Relaxed structures from a DFT study of the 180° domain wall on (10-10) in wurtzite Ga0.667Y0.333N

They can include metastable forms and reference structures, such as a clean host or a free molecule. Learned potentials proposed many of the starting structures, and made any amorphous part.

The alloy with the wall at one place (Ga72N108Y36), relaxed in r2SCAN+rVV10:
216
Lattice="10.559 0 0 0 10.203 0 -0.1186 1.6431 26.4835" pbc="T T T"
N 2.867 2.805 0.886
N 8.336 5.673 0.911
N 2.582 9.016 0.936
Y -0.003 9.104 0.937
N 8.293 9.081 0.877
Ga 10.237 2.55 1.042
N 8.26 2.663 0.974
Ga 4.812 2.565 1.065
Ga 4.794 5.833 1.116
Ga 10.274 5.755 1.121
Ga 4.643 9.163 1.097
N 2.86 5.895 1.242
Y 7.481 0.718 1.713
N 5.121 0.748 1.877
N 0.151 0.893 1.877
Y 2.417 0.865 1.885
Ga 7.596 4.207 1.903
N 0.291 4.14 2.003
N 5.582 4.161 2.007
Ga 2.228 4.262 1.964
Y 7.574 7.403 2.017
N 5.298 7.534 1.997
N 0.268 7.26 2.231
Ga 2.23 7.414 2.16
N 2.933 4.353 3.742
N 8.232 4.401 3.765
Ga 10.183 4.228 3.908
Ga 4.855 4.261 3.899
Ga 4.836 7.384 3.933
N 7.857 0.591 4.026
Y 10.215 0.662 4.016
N 2.867 7.508 4.035
N 2.659 0.576 4.061
Y 4.966 0.599 4.076
Ga 10.211 7.368 4.097
N 8.29 7.451 4.141
Ga 2.251 5.793 4.822
N 5.636 8.854 4.804
N 0.168 2.63 4.868
Y 7.467 2.645 4.917
N 5.567 5.79 4.89
Ga 7.541 5.859 4.909
Ga 7.553 9.025 4.929
Y 2.467 2.589 5.004
N 5.116 2.654 5.036
N 0.282 5.77 5.005
Ga 2.19 9.134 4.96
N 0.249 8.933 5.101
N 3.024 5.48 6.598
Ga 4.941 5.628 6.834
N 8.099 5.716 6.808
N 8.034 8.91 6.846
N 2.859 9.26 6.775
N 8.248 2.673 6.932
Ga 10.044 5.832 6.853
Y 5.073 9.039 6.896
Ga 10.046 8.977 6.921
Ga 4.804 2.497 7.014
Y 10.414 2.527 7.068
N 2.737 2.365 7.27
N 5.567 0.862 7.626
Y 2.149 7.34 7.64
Ga 2.214 0.514 7.793
Y 7.809 0.73 7.791
Ga 2.26 4.206 7.798
Ga 7.524 4.156 7.832
Ga 7.541 7.274 7.81
N 5.522 4.082 7.88
N 0.295 4.485 7.886
N 5.491 7.145 7.95
N 10.468 7.418 7.922
N 0.105 10.592 7.879
N 2.265 4.412 9.68
N 2.448 10.664 9.734
Y 5.303 0.715 9.838
N 7.688 4.117 9.793
Ga 0.301 4.337 9.8
N 7.656 7.285 9.774
N 2.169 7.676 9.769
Ga 0.369 10.743 9.815
Ga 5.678 4.136 9.885
Ga 5.687 7.301 9.897
Ga 0.227 7.537 9.885
N 7.537 0.868 9.954
N 10.324 2.43 10.361
Y 2.742 2.509 10.573
Ga 8.295 2.476 10.611
Ga 8.264 5.704 10.746
N 5.17 5.726 10.819
Ga 2.916 9.089 10.766
N 4.996 2.629 10.865
N 10.252 5.859 10.904
Y 2.977 6.018 10.883
N 4.963 8.903 10.871
Y 8.127 9.194 10.854
N 10.346 9.225 10.887
N 2.102 2.37 12.621
Ga 5.769 2.46 12.641
N 7.607 5.559 12.585
N 2.31 9.001 12.616
Y 10.488 2.371 12.672
N 7.882 2.453 12.664
Ga 5.663 5.665 12.683
Ga 0.345 9.114 12.8
Ga 5.546 9.179 12.786
Ga 0.305 5.897 12.862
N 2.217 5.916 12.939
N 7.466 9.358 12.963
N 5.114 4.029 13.587
N 5.04 7.418 13.649
N 5.117 11.015 13.579
Ga 8.307 4.145 13.705
Y 8.064 7.388 13.743
Ga 2.986 7.5 13.692
N 10.272 7.54 13.746
Y 2.886 10.868 13.674
Ga 8.146 10.974 13.746
Y 2.837 4.036 13.805
N 10.287 4.291 13.845
N 10.16 10.664 13.884
N 2.243 7.63 15.446
Ga 5.56 10.944 15.548
N 7.485 1.087 15.556
N 7.888 4.208 15.615
Ga 5.535 7.473 15.603
Ga 0.332 7.582 15.602
N 2.163 0.984 15.739
Y 5.668 3.965 15.706
Ga 0.272 10.987 15.717
Ga 0.227 4.096 15.758
N 7.517 7.363 15.849
N 2.168 3.928 15.921
N 5.001 9.233 16.269
N 4.836 5.873 16.456
Y 8.24 9.348 16.533
Ga 8.23 2.552 16.61
Ga 8.361 5.812 16.639
N 10.172 2.393 16.689
Y 2.639 5.87 16.737
N 10.409 5.899 16.653
Y 2.713 9.334 16.692
N 4.786 2.124 16.831
Ga 2.852 2.389 16.843
N -0.002 9.262 16.754
N 7.405 2.692 18.4
N 7.713 5.77 18.445
Y 5.338 9.452 18.516
Ga 0.326 2.443 18.564
Y 5.495 5.746 18.562
Ga 0.29 5.859 18.622
N 7.534 9.407 18.579
N 2.27 2.446 18.745
Ga 5.462 2.434 18.674
Ga 0.43 9.296 18.725
N 2.283 5.826 18.999
N 2.437 9.297 18.969
N 10.152 4.127 19.304
Ga 8.191 4.193 19.397
N 10.384 7.574 19.471
N 4.917 7.581 19.557
Y 8.174 7.582 19.613
N 10.423 10.989 19.649
N 4.838 3.949 19.704
Ga 2.915 4.062 19.737
Y 8.179 11.165 19.652
Ga 2.947 7.547 19.779
Ga 2.9 11.076 19.807
N 4.883 11.19 19.852
N 7.579 4.288 21.311
Y 0.196 4.097 21.49
Ga 5.535 4.08 21.514
N 2.414 4.024 21.625
Ga 0.325 11.044 21.634
Y 0.349 7.587 21.652
N 2.618 7.561 21.729
Y 5.392 7.606 21.672
N 7.443 10.864 21.715
Ga 5.504 11.046 21.685
N 2.3 11.078 21.667
N 7.722 7.569 21.852
N 4.867 5.605 22.427
Ga 2.959 5.685 22.506
Ga 8.19 5.78 22.519
Ga 2.925 9.425 22.545
N 10.197 9.46 22.55
N 10.145 2.348 22.628
Ga 8.226 9.344 22.612
N 4.808 9.53 22.585
Ga 3.026 2.467 22.652
N 5.08 2.492 22.748
Y 7.902 2.534 22.797
N 10.143 5.817 22.758
N 7.605 5.456 24.338
N 2.31 5.606 24.354
Ga 0.312 9.428 24.367
N 2.251 9.469 24.354
Ga 0.286 2.453 24.462
N 2.248 2.458 24.521
Ga 0.348 5.66 24.525
N 7.723 9.388 24.474
Y 5.412 5.674 24.567
Y 5.501 9.37 24.673
Ga 5.494 2.405 24.819
N 7.435 2.395 25.02
Y 8.383 7.405 25.228
N 10.247 10.998 25.236
Ga 2.838 4.088 25.436
Ga 2.764 10.992 25.411
Ga 8.238 4.1 25.525
N 10.244 4.083 25.482
N 0.088 7.538 25.516
Y 2.515 7.555 25.527
Ga 8.295 10.921 25.457
N 4.782 3.93 25.646
N 4.895 7.513 25.677
N 4.68 11.103 25.681

The alloy with the wall at one place (Ga72N108Y36), relaxed in r2SCAN+rVV10:
216
Lattice="10.559 0 0 0 10.203 0 -0.1186 1.6431 26.4835" pbc="T T T"
N 2.873 2.794 0.894
N 8.34 5.666 0.922
N 2.585 9 0.937
Y -0.001 9.083 0.938
N 8.294 9.062 0.874
Ga 10.24 2.541 1.041
N 8.263 2.658 0.973
Ga 4.817 2.555 1.071
Ga 10.278 5.745 1.131
Ga 4.801 5.825 1.127
Ga 4.646 9.152 1.098
N 2.867 5.885 1.253
Y 7.49 0.707 1.704
N 5.134 0.736 1.871
Y 2.413 0.849 1.88
N 0.143 0.876 1.871
Ga 7.601 4.197 1.911
N 0.299 4.128 2.005
N 5.589 4.149 2.017
Ga 2.236 4.25 1.972
Y 7.582 7.393 2.033
N 5.306 7.529 2.008
N 0.27 7.246 2.249
Ga 2.234 7.403 2.17
N 2.941 4.338 3.751
N 8.246 4.387 3.77
Ga 4.86 4.243 3.904
Ga 10.194 4.21 3.907
Ga 4.841 7.371 3.942
N 2.676 0.544 4.043
N 7.842 0.572 4.03
Y 10.2 0.642 4.012
N 2.872 7.494 4.037
Y 4.982 0.57 4.065
Ga 10.217 7.346 4.12
N 8.296 7.434 4.157
Ga 2.262 5.781 4.829
N 5.635 8.832 4.84
N 0.18 2.608 4.853
Y 7.472 2.638 4.918
N 5.592 5.773 4.887
Ga 7.575 5.839 4.937
Y 2.478 2.55 4.989
N 5.11 2.623 5.042
N 0.295 5.736 5.029
Ga 7.556 9 4.957
Ga 2.183 9.117 4.962
N 0.24 8.926 5.101
N 3.036 5.493 6.594
Ga 4.966 5.626 6.805
N 8.147 5.693 6.834
N 2.825 9.262 6.77
N 8.278 2.665 6.922
Ga 10.107 5.795 6.897
N 8.047 8.884 6.87
Y 5.043 9.027 6.915
Ga 10.049 8.963 6.924
Ga 4.789 2.473 7.008
Y 10.458 2.542 7.046
N 2.662 2.332 7.253
N 5.554 0.849 7.668
Y 2.229 7.336 7.691
Y 7.772 0.727 7.766
N 5.565 4.074 7.837
Ga 2.323 4.204 7.833
Ga 2.116 10.674 7.846
Ga 7.522 4.131 7.861
Ga 7.528 7.245 7.854
N 0.025 7.411 7.913
N 0.039 10.608 7.897
N 5.549 7.125 7.971
N 0.382 4.474 8.051
N 3.099 4.299 9.545
N 8.098 4.106 9.741
Ga 4.989 4.208 9.728
N 8.145 7.221 9.707
N 2.98 7.617 9.713
N 2.743 10.59 9.662
Y 4.973 0.626 9.805
Ga 10.104 0.644 9.808
Ga 10.061 4.201 9.787
Ga 10.071 7.345 9.795
Ga 4.934 7.38 9.837
N 8.095 0.847 9.941
Y 2.272 2.419 10.369
N 0.065 2.422 10.484
Ga 7.492 2.519 10.74
N 5.521 2.597 10.713
Ga 7.493 5.689 10.719
Ga 2.163 9.088 10.682
N 0.074 5.761 10.845
N 5.505 5.773 10.814
Y 2.312 5.866 10.809
N 5.562 8.945 10.828
N 0.055 9.129 10.815
Y 7.769 9.104 10.887
N 2.924 2.435 12.457
Ga 4.899 2.488 12.536
N 8.167 5.526 12.54
N 2.865 8.95 12.495
Ga 4.857 8.98 12.637
N 7.9 2.448 12.667
Y 10.142 2.399 12.709
Ga 10.115 5.708 12.73
Ga 4.94 5.86 12.728
Ga 10.172 9.257 12.838
N 3.014 5.957 12.878
N 8.218 9.454 13.056
N 5.384 4.094 13.548
N 5.267 10.904 13.525
Ga 7.327 0.865 13.604
Ga 7.454 4.082 13.57
N -0.02 7.47 13.623
Ga 2.16 7.506 13.552
N 5.553 7.476 13.633
Y 7.829 7.385 13.745
Y 2.645 10.832 13.653
Y 2.523 4.092 13.841
N 0.249 4.24 13.806
N 0.319 10.779 13.751
N 2.142 7.632 15.425
N 7.355 1.152 15.535
N 7.788 4.242 15.543
Ga 5.562 7.527 15.604
Ga 0.234 7.571 15.638
Ga 5.441 10.959 15.637
Ga 0.362 11.034 15.693
N 2.262 1.028 15.828
Y 5.536 3.989 15.76
Ga 0.274 4.124 15.773
N 7.592 7.43 15.901
N 2.259 3.983 16.055
N 4.959 9.23 16.298
Ga 8.186 2.601 16.539
N 4.867 5.955 16.481
Y 8.226 9.459 16.479
N 10.16 2.421 16.645
Ga 8.319 5.806 16.615
N 10.366 5.882 16.648
N -0.027 9.319 16.712
Y 2.686 9.316 16.685
Y 2.677 5.953 16.76
N 4.783 2.137 16.908
Ga 2.874 2.418 16.945
N 7.419 2.712 18.384
N 7.707 5.775 18.44
Y 5.325 9.478 18.533
N 7.522 9.46 18.548
Ga 0.309 2.46 18.56
Y 5.499 5.774 18.592
Ga 0.285 5.864 18.613
Ga 5.486 2.451 18.717
Ga 0.418 9.328 18.709
N 2.246 2.465 18.806
N 2.275 5.849 19.014
N 2.429 9.316 18.964
N 10.149 4.142 19.305
Ga 8.191 4.207 19.395
N 10.383 7.599 19.431
N 4.91 7.607 19.577
Y 8.176 7.62 19.551
N 10.414 11.004 19.644
N 4.835 3.969 19.718
Y 8.172 11.19 19.651
Ga 2.91 4.086 19.756
Ga 2.939 7.57 19.796
Ga 2.893 11.09 19.827
N 4.879 11.209 19.88
N 7.577 4.29 21.312
Y 0.203 4.1 21.491
Ga 5.534 4.094 21.529
N 2.419 4.042 21.645
Y 0.321 7.593 21.628
Ga 0.327 11.051 21.637
N 2.593 7.574 21.737
Y 5.426 7.621 21.679
N 7.442 10.871 21.72
N 2.299 11.082 21.684
Ga 5.503 11.053 21.706
N 7.758 7.576 21.806
N 4.87 5.629 22.431
Ga 2.959 5.708 22.515
Ga 8.198 5.787 22.508
N 10.203 9.465 22.549
N 10.147 2.354 22.631
Ga 8.233 9.348 22.604
Ga 2.922 9.423 22.553
N 4.808 9.53 22.598
Ga 3.026 2.477 22.663
N 5.08 2.503 22.761
Y 7.904 2.541 22.801
N 10.151 5.821 22.757
N 7.609 5.464 24.331
N 2.317 5.612 24.366
Ga 0.316 9.427 24.367
N 2.253 9.47 24.362
Ga 0.288 2.454 24.466
N 2.249 2.461 24.53
Ga 0.354 5.665 24.526
N 7.727 9.381 24.466
Y 5.413 5.677 24.572
Y 5.505 9.369 24.683
Ga 5.497 2.407 24.826
N 7.439 2.394 25.025
Y 8.387 7.404 25.239
N 10.249 10.996 25.236
Ga 2.842 4.091 25.444
Ga 2.766 10.992 25.414
Ga 8.241 4.105 25.523
N 10.247 4.087 25.482
N 0.09 7.539 25.524
Y 2.518 7.559 25.539
Ga 8.299 10.916 25.454
N 4.787 3.933 25.652
N 4.902 7.513 25.69
N 4.681 11.104 25.684

The alloy with the wall at one place (Ga72N108Y36), relaxed in r2SCAN+rVV10:
216
Lattice="10.559 0 0 0 10.203 0 -0.1186 1.6431 26.4835" pbc="T T T"
N 2.868 2.806 0.883
N 8.338 5.678 0.943
N 2.578 9.011 0.932
N 8.29 9.075 0.888
Y 10.552 9.093 0.946
Ga 10.234 2.55 1.044
N 8.259 2.668 0.979
Ga 4.813 2.566 1.059
Ga 4.795 5.834 1.12
Ga 10.277 5.756 1.141
Ga 4.64 9.161 1.092
N 2.862 5.895 1.249
Y 7.485 0.719 1.71
N 5.127 0.747 1.865
N 0.142 0.888 1.876
Y 2.41 0.861 1.874
Ga 7.596 4.206 1.919
N 0.296 4.136 2.011
N 5.584 4.158 2.011
Ga 2.232 4.26 1.968
Y 7.572 7.407 2.04
N 5.297 7.538 2.002
Ga 2.233 7.414 2.167
N 0.272 7.256 2.256
N 2.938 4.353 3.746
N 8.242 4.396 3.778
Ga 10.19 4.223 3.912
Ga 4.858 4.258 3.896
Ga 4.839 7.384 3.935
N 2.672 0.562 4.038
N 7.843 0.589 4.036
Y 10.201 0.657 4.016
N 2.871 7.51 4.037
Y 4.977 0.588 4.059
Ga 10.217 7.359 4.125
N 8.298 7.447 4.161
Ga 2.259 5.795 4.826
N 5.638 8.849 4.825
N 0.178 2.623 4.86
Y 7.469 2.651 4.93
N 5.59 5.787 4.878
Ga 7.574 5.852 4.939
Y 2.475 2.568 4.987
N 5.107 2.641 5.035
N 0.293 5.748 5.036
Ga 7.559 9.017 4.954
Ga 2.183 9.137 4.96
N 0.242 8.941 5.107
N 3.033 5.509 6.592
Ga 4.963 5.644 6.793
N 8.147 5.711 6.837
N 2.829 9.292 6.768
N 8.28 2.687 6.935
Ga 10.105 5.811 6.904
N 8.05 8.903 6.868
Y 5.048 9.048 6.898
Ga 10.051 8.981 6.928
Ga 4.788 2.497 6.997
Y 10.459 2.563 7.052
N 2.664 2.36 7.252
N 5.561 0.872 7.644
Y 2.23 7.36 7.678
Ga 2.119 0.501 7.846
Y 7.779 0.745 7.768
N 5.563 4.095 7.827
Ga 2.315 4.228 7.837
Ga 7.53 7.266 7.85
Ga 7.523 4.154 7.871
N 5.552 7.145 7.948
N 0.027 7.429 7.919
N 0.043 10.627 7.906
N 0.372 4.491 8.069
N 3.083 4.341 9.55
Ga 4.976 4.232 9.709
N 8.146 7.241 9.703
N 2.983 7.65 9.696
N 2.732 10.629 9.667
Y 4.969 0.648 9.771
Ga 10.118 0.669 9.815
N 8.092 4.133 9.761
Ga 10.058 4.22 9.813
Ga 4.935 7.406 9.803
Ga 10.072 7.357 9.798
N 8.113 0.876 9.941
Y 2.288 2.458 10.394
N 0.077 2.444 10.517
Ga 7.467 2.535 10.734
N 5.495 2.611 10.685
Ga 7.481 5.723 10.728
Ga 2.151 9.113 10.665
N 5.489 5.801 10.778
Y 2.306 5.913 10.818
N 5.594 8.973 10.776
N 0.058 9.139 10.841
N 0.069 5.785 10.872
Y 7.808 9.13 10.886
N 2.94 2.493 12.49
Ga 4.923 2.525 12.536
N 2.868 8.96 12.461
Ga 4.84 9.019 12.546
N 8.146 5.622 12.57
Y 10.08 2.318 12.715
N 7.876 2.443 12.651
Ga 4.888 5.832 12.673
Ga 10.088 5.771 12.759
N 2.962 5.9 12.915
Ga 10.223 9.205 12.915
N 8.267 9.416 13.062
N 5.502 4.143 13.442
N 5.424 7.494 13.545
N 5.361 10.96 13.541
Ga 7.483 4.094 13.564
Ga 2.212 7.523 13.614
Y 2.622 10.846 13.617
Ga 7.396 0.848 13.679
N 0.166 7.463 13.741
N 0.02 4.205 13.831
Y 7.61 7.416 13.767
N 0.393 10.747 13.849
Y 2.266 4.086 13.85
N 8.27 1.126 15.447
Ga 4.845 7.662 15.387
N 2.889 7.764 15.384
Y 5.199 4.002 15.62
N 7.955 4.16 15.614
Ga 4.947 10.95 15.587
Ga 10.191 11.067 15.623
Ga 10.046 4.178 15.727
Ga 10.203 7.42 15.741
N 3.027 1.011 15.788
N 8.301 7.297 15.833
N 3.025 4.013 15.925
N 5.526 9.25 16.196
N 5.368 6.077 16.395
Y 7.833 9.354 16.5
N 0.248 2.476 16.599
Ga 7.572 2.467 16.628
N 0.263 5.787 16.613
Ga 7.447 5.814 16.598
Y 2.182 9.409 16.605
Y 2.538 5.951 16.674
N 10.457 9.317 16.715
N 5.638 2.113 16.77
Ga 2.31 2.492 16.76
Y 5.173 9.414 18.447
N 7.487 5.676 18.494
Ga 0.273 2.451 18.608
N 7.562 2.599 18.583
Y 5.263 5.743 18.616
Ga 0.348 5.809 18.584
N 7.392 9.311 18.63
Ga 5.574 2.387 18.74
Ga 0.32 9.287 18.74
N 2.246 2.448 18.755
N 2.396 5.805 18.949
N 2.393 9.291 18.878
N 10.152 4.16 19.319
Ga 8.187 4.184 19.436
N 10.377 7.521 19.417
Y 8.136 7.486 19.531
N 4.841 7.604 19.594
N 4.855 3.87 19.732
Ga 2.927 4.014 19.742
Y 8.151 11.009 19.717
N 10.402 10.976 19.666
Ga 2.891 7.56 19.786
Ga 2.877 11.073 19.775
N 4.864 11.147 19.838
N 7.588 4.298 21.353
Y 0.185 4.103 21.51
Ga 5.544 4.085 21.53
N 2.404 4.032 21.622
Y 0.248 7.586 21.637
N 2.291 11.071 21.648
N 2.518 7.566 21.717
Y 5.448 7.637 21.654
Ga 0.323 11.046 21.653
Ga 5.466 11.037 21.691
N 7.782 7.571 21.806
N 7.398 10.854 21.784
N 4.855 5.641 22.389
Ga 2.942 5.711 22.484
Ga 8.184 5.782 22.536
Ga 2.89 9.405 22.535
N 10.142 2.347 22.637
Ga 3.013 2.47 22.647
Ga 8.216 9.334 22.635
N 4.774 9.514 22.589
N 10.184 9.47 22.565
N 5.061 2.495 22.754
Y 7.897 2.53 22.808
N 10.136 5.813 22.785
N 2.317 5.613 24.35
N 7.579 5.468 24.352
Ga 0.302 9.423 24.38
N 2.238 9.469 24.354
Ga 0.277 2.452 24.474
N 2.239 2.459 24.52
Ga 0.352 5.665 24.539
Y 5.381 5.683 24.547
N 7.716 9.367 24.497
Y 5.49 9.368 24.671
Ga 5.486 2.405 24.818
N 7.427 2.394 25.033
N 10.236 10.996 25.245
Y 8.373 7.394 25.263
Ga 2.836 4.09 25.432
Ga 2.757 10.99 25.406
Ga 8.226 4.106 25.529
N 10.237 4.087 25.488
N 0.084 7.538 25.535
Y 2.509 7.56 25.534
Ga 8.286 10.915 25.467
N 4.78 3.936 25.64
N 4.893 7.513 25.683
N 4.672 11.103 25.678
